Relaxed structures from a DFT study of a recoiling O atom in SiO2; α-quartz structure, bonded to 2 Si, 180-atom cell at 0 K, 89° from pointing at a bonded neighbour, on a line that passes 0.8 Å from the O atom 3.5 Å ahead

They can include metastable forms, forms that only their symmetry keeps from distorting, and reference structures, such as a clean host or a free molecule. Many lattices were held, and may come from another functional. Learned potentials proposed many of the starting structures, and made any amorphous part.

A supercell after a recoil (120 O and 60 Si atoms), relaxed in r2SCAN:
180
Lattice="2.4538 -12.7503 5.4025 12.269 4.2501 -5.4025 -4.9076 8.5002 10.8049" pbc="T T T"
O 10.556 5.051 -2.924
O 8.696 3.172 -2.604
O 11.202 -1.175 -2.42
Si 9.607 4.287 -1.862
Si 7.183 0.042 -1.799
Si 12.065 0.023 -1.765
O 11.04 1.115 -1.161
O 6.217 1.212 -1.249
O 8.593 5.325 -1.147
O 10.582 3.646 -0.742
O 5.579 3.676 -0.655
O 10.524 -4.757 -0.604
O 8.111 -0.497 -0.582
Si 6.167 2.3 -0.056
Si 11.059 -6.148 0.022
Si 3.713 -2.007 -0.011
Si 8.669 -1.901 -0.006
Si 11.076 2.281 -0.037
Si 8.632 6.486 -0.019
O 7.645 2.538 0.544
O 2.789 2.568 0.545
O 10.141 6.676 0.528
O 12.526 -5.876 0.643
O 5.215 -1.788 0.551
O 10.15 -1.705 0.621
O 5.222 1.748 1.138
O 10.071 -6.694 1.183
O 2.74 -2.42 1.217
O 7.697 -2.448 1.165
O 10.083 1.887 1.176
O 7.657 6.077 1.209
O 12.57 -2.31 1.385
Si 6.207 -2.239 1.748
Si 3.743 2.009 1.726
Si 8.593 -6.511 1.806
Si 13.572 -6.361 1.779
Si 1.263 -2.2 1.839
Si 8.597 2.066 1.768
Si 6.159 6.277 1.784
Si 11.031 -2.252 1.87
O 3.141 0.615 2.269
O 8.053 -7.924 2.375
O 5.717 -3.653 2.36
O 10.5 -3.703 2.355
O 8.092 0.672 2.412
O 5.622 4.872 2.371
O 8.061 9.079 2.403
O 0.735 -3.583 2.484
O 6.223 -1.106 2.909
O 8.588 3.185 2.944
O 8.648 -5.456 3.03
O 3.756 -5.299 2.986
O 1.306 -1.082 3.015
O 3.808 3.065 2.952
O 6.156 7.372 2.985
O 10.872 -1.289 3.173
Si 2.28 0.097 3.537
Si 7.099 -8.493 3.559
Si 9.618 -4.294 3.586
Si 4.761 -4.173 3.559
Si 7.185 0.012 3.583
Si 4.742 4.23 3.57
Si 9.609 4.275 3.561
Si 7.107 8.531 3.59
Si 2.21 -8.362 3.707
O 3.883 -2.943 4.127
O 6.175 -7.33 4.215
O 8.675 -3.166 4.247
O 1.386 1.284 4.169
O 8.739 5.484 4.187
O 6.219 9.744 4.175
O 6.283 1.133 4.313
O 3.795 5.33 4.263
O 1.428 -7.214 4.512
O 3.159 7.82 4.591
O 3.26 -9.062 4.713
O 10.622 -4.87 4.716
O 5.678 -4.784 4.742
O 8.142 -0.649 4.704
O 3.324 -0.418 4.666
O 10.637 0.942 4.676
O 5.74 3.655 4.7
O 0.71 3.737 4.842
O 8.028 7.957 4.788
O 0.725 -4.745 4.856
Si 3.875 -1.807 5.278
Si 3.758 -10.448 5.358
Si 6.169 -6.188 5.376
Si 8.665 -2.013 5.377
Si 1.29 2.338 5.396
Si 6.214 2.3 5.432
Si 3.691 6.508 5.363
Si 8.607 6.57 5.377
Si 6.181 10.805 5.399
Si 1.306 -6.041 5.619
O 0.317 -1.763 5.916
O 5.351 -1.615 5.907
O 7.655 -5.973 5.982
O 10.157 -1.781 5.973
O 2.739 2.614 6.048
O 7.641 11.047 6.05
O 7.647 2.601 6.118
O 5.118 6.828 6.061
O 0.226 6.886 6.058
O 2.74 -5.669 6.276
O 2.747 -10.931 6.527
O 2.888 -2.275 6.459
O 0.321 1.727 6.544
O 2.664 6.041 6.525
O 7.598 5.995 6.504
O 5.217 10.206 6.548
O 5.179 -6.609 6.589
O 7.715 -2.452 6.612
O 5.189 1.862 6.605
O -2.153 6.029 6.727
Si 1.395 -2.169 7.05
Si -1.163 1.954 7.143
Si 3.731 10.463 7.123
Si 11.055 -2.264 7.237
Si 6.223 -2.166 7.165
Si 3.716 2.086 7.225
Si 1.226 6.303 7.203
Si 6.154 6.263 7.175
Si 3.843 -6.118 7.396
Si 8.57 2.193 7.383
O 1.19 -3.721 7.601
O 5.611 -3.538 7.747
O -1.695 0.568 7.78
O 3.2 0.692 7.838
O 0.66 4.922 7.817
O 5.622 4.86 7.782
O 3.232 9.101 7.831
O 8.129 0.744 7.942
O 1.468 -9.412 8.249
O 3.294 -7.442 8.16
O -0.101 -3.293 8.164
O 1.346 -1.093 8.247
O 6.252 -1.059 8.347
O -1.146 3.08 8.305
O 3.73 3.173 8.425
O 1.339 7.373 8.409
O 8.485 3.314 8.554
Si 4.661 -4.347 8.798
Si 2.285 -0.006 8.972
Si -0.239 4.238 8.975
Si 4.698 4.327 9.002
Si 2.291 -8.308 9.081
Si 7.153 0.081 9.052
Si -0.642 -4.328 9.321
O 3.671 -3.278 9.54
O 3.793 5.531 9.585
O 1.339 1.074 9.712
O 6.19 1.223 9.666
O -1.214 5.318 9.679
O 1.214 -7.309 9.754
O 3.253 -0.714 10.056
O -1.741 -0.64 10.118
O 0.738 3.611 10.101
O -1.683 7.869 10.106
O 8.056 -0.539 10.249
O 0.562 -4.829 10.266
Si 3.704 -2.128 10.692
Si 1.236 2.252 10.815
Si 1.196 -6.178 10.902
Si -1.317 -1.959 10.941
O 5.194 -1.924 11.296
O 0.25 -1.833 11.325
O -2.221 2.629 11.439
O 2.681 2.55 11.474
O 2.707 -2.538 11.905
O 0.204 1.786 11.979
O -2.16 -2.121 12.306
Si 1.24 -2.287 12.533
Si -1.252 2.09 12.618
O 0.703 -3.672 13.179
O -1.875 0.747 13.257
O 1.274 -1.153 13.7
O -1.223 -5.385 13.8
Si -0.209 -4.261 14.383
O -1.113 -3.102 15.038

A supercell after a recoil (120 O and 60 Si atoms), relaxed in r2SCAN:
180
Lattice="2.4538 -12.7503 5.4025 12.269 4.2501 -5.4025 -4.9076 8.5002 10.8049" pbc="T T T"
O 10.547 5.052 -2.923
O 8.696 3.168 -2.599
O 11.204 -1.173 -2.426
Si 9.6 4.289 -1.859
Si 7.184 0.043 -1.805
Si 12.068 0.026 -1.776
O 6.218 1.215 -1.257
O 11.046 1.127 -1.182
O 8.582 5.326 -1.146
O 5.573 3.677 -0.657
O 10.579 3.653 -0.739
O 10.521 -4.753 -0.602
O 8.116 -0.489 -0.589
Si 6.167 2.301 -0.062
Si 11.06 -6.142 0.026
Si 3.72 -2.004 -0.014
Si 8.676 -1.891 -0.011
Si 11.077 2.283 -0.046
Si 8.628 6.49 -0.021
O 5.221 -1.782 0.547
O 7.645 2.541 0.537
O 10.138 6.67 0.528
O 12.525 -5.869 0.648
O 10.157 -1.695 0.613
O 2.783 2.55 0.553
O 5.225 1.746 1.133
O 10.07 -6.693 1.184
O 2.744 -2.422 1.209
O 7.706 -2.432 1.164
O 10.081 1.867 1.158
O 7.654 6.093 1.209
O 12.567 -2.311 1.383
Si 6.215 -2.229 1.745
Si 3.749 2.002 1.731
Si 8.591 -6.506 1.804
Si 13.571 -6.363 1.781
Si 1.27 -2.198 1.835
Si 8.6 2.064 1.758
Si 6.155 6.286 1.785
Si 11.029 -2.248 1.866
O 10.488 -3.694 2.349
O 5.735 -3.649 2.348
O 3.164 0.607 2.289
O 8.045 -7.916 2.375
O 8.09 0.677 2.413
O 5.62 4.878 2.366
O 8.062 9.077 2.402
O 0.741 -3.583 2.476
O 6.224 -1.099 2.909
O 3.816 3.065 2.948
O 8.601 3.186 2.93
O 8.645 -5.451 3.028
O 3.767 -5.284 2.978
O 1.319 -1.085 3.016
O 6.154 7.376 2.99
O 10.873 -1.284 3.17
Si 4.775 -4.16 3.547
Si 2.283 0.098 3.547
Si 7.093 -8.487 3.558
Si 9.615 -4.29 3.585
Si 7.186 0.016 3.585
Si 4.747 4.233 3.567
Si 9.617 4.273 3.559
Si 7.11 8.532 3.593
Si 2.219 -8.357 3.713
O 3.903 -2.92 4.104
O 6.173 -7.322 4.217
O 1.382 1.29 4.162
O 8.747 5.483 4.183
O 6.225 9.747 4.18
O 8.673 -3.167 4.256
O 6.283 1.136 4.318
O 3.796 5.327 4.264
O 1.437 -7.206 4.514
O 3.158 7.819 4.59
O 3.257 -9.07 4.721
O 10.627 -4.865 4.708
O 5.683 -4.771 4.737
O 8.142 -0.649 4.705
O 3.304 -0.413 4.699
O 10.633 0.932 4.696
O 5.754 3.662 4.693
O 0.73 3.748 4.839
O 8.031 7.956 4.791
O 0.719 -4.742 4.851
Si 3.875 -1.809 5.278
Si 3.755 -10.459 5.359
Si 6.167 -6.176 5.375
Si 8.666 -2.01 5.382
Si 1.295 2.342 5.392
Si 6.224 2.309 5.431
Si 3.691 6.508 5.362
Si 8.608 6.566 5.376
Si 6.186 10.809 5.401
Si 1.303 -6.034 5.62
O 0.316 -1.758 5.912
O 5.347 -1.611 5.913
O 7.651 -5.962 5.984
O 10.157 -1.779 5.978
O 2.745 2.609 6.045
O 7.662 2.604 6.11
O 5.118 6.83 6.059
O 0.229 6.894 6.054
O 7.645 11.056 6.051
O 2.729 -5.649 6.286
O 2.885 -2.319 6.44
O 2.739 -10.949 6.52
O 0.324 1.737 6.541
O 2.667 6.044 6.526
O 7.596 5.986 6.497
O 5.171 -6.59 6.584
O 7.715 -2.447 6.617
O 5.202 1.882 6.609
O 5.222 10.208 6.551
O -2.149 6.031 6.728
Si 1.399 -2.175 7.038
Si -1.161 1.955 7.141
Si 3.736 10.464 7.123
Si 11.058 -2.266 7.238
Si 6.223 -2.158 7.17
Si 3.725 2.091 7.225
Si 1.226 6.306 7.199
Si 6.154 6.262 7.172
Si 3.837 -6.104 7.397
Si 8.579 2.203 7.383
O 1.16 -3.721 7.593
O 5.609 -3.527 7.756
O -1.679 0.566 7.784
O 3.22 0.694 7.839
O 0.655 4.924 7.802
O 5.625 4.86 7.782
O 3.232 9.099 7.822
O 8.136 0.755 7.945
O 3.293 -7.434 8.154
O -0.11 -3.27 8.186
O 1.374 -1.096 8.232
O 1.484 -9.417 8.251
O 6.255 -1.046 8.346
O -1.153 3.086 8.299
O 3.727 3.18 8.424
O 1.339 7.371 8.411
O 8.489 3.331 8.546
Si 4.659 -4.341 8.802
Si 2.298 -0.005 8.968
Si -0.238 4.238 8.964
Si 4.698 4.331 9.003
Si 2.299 -8.306 9.08
Si 7.16 0.09 9.053
Si -0.646 -4.326 9.327
O 3.669 -3.274 9.547
O 3.797 5.539 9.582
O 1.342 1.068 9.706
O 6.197 1.232 9.668
O -1.204 5.32 9.676
O 1.22 -7.314 9.758
O 3.261 -0.707 10.059
O -1.741 -0.648 10.118
O 0.753 3.605 10.074
O -1.679 7.873 10.105
O 8.06 -0.538 10.248
O 0.564 -4.831 10.263
Si 3.709 -2.122 10.697
Si 1.243 2.252 10.803
Si 1.199 -6.177 10.902
Si -1.312 -1.962 10.945
O 5.202 -1.918 11.296
O 0.259 -1.838 11.316
O -2.223 2.623 11.444
O 2.686 2.553 11.465
O 2.715 -2.526 11.915
O 0.21 1.8 11.971
O -2.148 -2.11 12.315
Si 1.243 -2.283 12.533
Si -1.243 2.096 12.619
O 0.706 -3.67 13.176
O -1.849 0.754 13.274
O 1.265 -1.146 13.698
O -1.215 -5.392 13.807
Si -0.206 -4.261 14.38
O -1.115 -3.103 15.029
